Computed properties of CuHg2AlSe4 (Cm)

CuHg2AlSe4 was modelled from CuHg2InSe4 (Cm; itself a constructed crystal) by replacing In by Al.

Method
r2SCAN: meta-GGA DFT (VASP), gave the structure
HSE06: hybrid DFT (VASP), at the r2SCAN geometry
PBEsol: plane-wave DFT (GPAW), relaxed for itself
PET-OMAD-S: machine-learned potential, relaxed for itself

Computing times, on virtual CPUs of a shared Intel Xeon server
Method | k-points | One run
r2SCAN (VASP) | 6×4×6 | not given
r2SCAN (GPAW) | 6×4×6 | 6.1 min on 8 CPUs
PBEsol (GPAW) | 6×4×6 | 3.8 min on 4 CPUs
HSE06 (VASP) | 4×2×4 | not given
PET-OMAD-S | n/a | under 1 s on 1 CPU
One run is the wall time to compute the 8-atom cell from scratch, at fixed geometry with those k-points, plus any analysis of its bands, orbitals and charges, which differs between methods.

Spin-orbit coupling is left out of the properties listed below, though the crystal holds Hg.

Structure
{"space_group": "Cm (No. 8)", "abc_angstrom": [15.438, 4.112, 7.143], "angles": [90, 116.36, 90], "sites": [["Cu", "2a", 0.002, 0, 0.0167], ["Se", "2a", 0.0415, 0, 0.6966], ["Se", "2a", 0.3211, 0, 0.2971], ["Se", "2a", 0.5561, 0, 0.2135], ["Se", "2a", 0.8298, 0, 0.8316], ["Al", "2a", 0.4931, 0, 0.4675], ["Hg", "2a", 0.2317, 0, 0.8573], ["Hg", "2a", 0.7473, 0, 0.426]]}

Al has 4 Se at 2.38 to 2.53 Å; Cu has 4 Se at 2.39 to 2.61 Å; Hg has 4 Se at 2.60 to 2.81 Å.

Stability
At 0 K, PET-OMAD-S finds no imaginary vibration in a supercell of 16 atoms.

Properties
Method | Band gap (eV) | Formation energy (eV/atom) | Volume per atom (Å³) | Bulk modulus (GPa)
r2SCAN | 0.00 | −0.445 | 25.40 | n/a
HSE06 | 0.63 | n/a | n/a | n/a
PBEsol | 0.00 | −0.364 | 24.94 | n/a
PET-OMAD-S | n/a | −0.356 | 24.73 | 52

It has no band gap in r2SCAN.